Relaxed surfaces of CoAsTe (P213)

Miller indices refer to the conventional cell with roughly a = 5.9 Å. A slab's termination, or an adsorbate's site, needn't be the most stable one. Unless it was free, the lattice is the bulk crystal's, which may come from another functional.

A (210) slab (16 As, 16 Co and 16 Te atoms), relaxed in r2SCAN:
48
Lattice="5.9889 0 0 0 13.3916 0 0 0 24.9172" pbc="T T F"
Te 3.82 3.66 7.948
Te 4.744 0.249 7.953
As 5.502 10.258 8.235
As 4.081 7.069 8.313
Co 3.588 11.375 8.51
Te 0.956 5.722 8.626
Co 0.088 8.127 8.56
Co 2.676 1.571 8.699
Te 2.437 9.145 8.715
As 1.843 12.805 8.658
As 0.297 2.405 8.834
Co 5.906 12 9.713
Co 3.185 5.47 9.774
As 5.328 5.027 10.709
As 3.718 1.687 10.808
Te 5.223 8.358 10.822
Te 3.719 11.666 10.888
Co 5.88 2.714 11.052
Co 2.905 9.316 11.235
Te 0.709 0.366 11.444
Te 2.232 3.707 11.413
As 2.231 7.005 11.403
As 0.709 10.428 11.42
Co 0.044 6.585 12.431
Co 3.038 0.111 12.487
Te 5.226 2.989 13.504
Te 3.703 6.33 13.473
As 3.704 9.659 13.498
As 5.225 13.082 13.514
Co 5.899 10.771 13.682
Co 2.886 3.982 13.865
Te 0.725 8.421 14.029
As 0.724 5.009 14.109
Te 2.229 11.73 14.095
As 2.334 1.669 14.208
Co 0.191 1.225 15.143
Co 2.912 8.087 15.205
As 3.292 4.291 16.083
Co 5.67 5.125 16.218
Te 5.431 10.942 16.202
Te 3.951 0.974 16.291
As 4.837 7.282 16.259
Co 0.593 8.712 16.407
Co 3.083 11.96 16.357
As 1.087 13.018 16.604
As 2.507 9.829 16.682
Te 0.825 3.036 16.969
Te 1.749 6.447 16.964

A (110) slab (12 As, 12 Co and 12 Te atoms), relaxed in r2SCAN:
36
Lattice="5.9889 0 0 0 8.4696 0 0 0 26.9419" pbc="T T F"
Te 2.939 0.047 7.027
Te 5.241 5.261 7.939
Co 3.161 2.122 8.435
As 0.957 7.307 8.429
Co 3.049 6.327 8.46
As 5.259 2.094 9.194
As 2.287 4.184 9.198
Co 5.966 0.039 10.219
Co 0.09 4.103 10.202
As 3.821 7.404 10.332
Te 2.267 1.067 10.39
Te 3.779 4.219 11.346
Te 0.788 6.333 11.328
Te 5.247 1.061 12.418
As 0.773 3.184 12.375
Co 3.091 6.438 12.412
Co 2.944 2.119 12.55
As 5.252 6.363 13.454
As 2.257 8.459 13.488
Co 5.939 4.233 14.392
Te 2.252 5.291 14.524
Co 0.096 8.384 14.53
As 3.767 3.168 14.567
Te 3.783 0.019 15.614
Te 0.784 2.133 15.596
Te 5.262 5.285 16.551
As 0.826 7.418 16.61
Co 3.084 2.249 16.74
Co 2.972 6.314 16.723
As 5.282 2.168 17.744
As 2.264 4.258 17.748
Co 0.054 0.025 18.482
Co 0.167 4.231 18.507
As 3.952 7.514 18.512
Te 2.247 1.091 19.003
Te 5.934 6.306 19.915
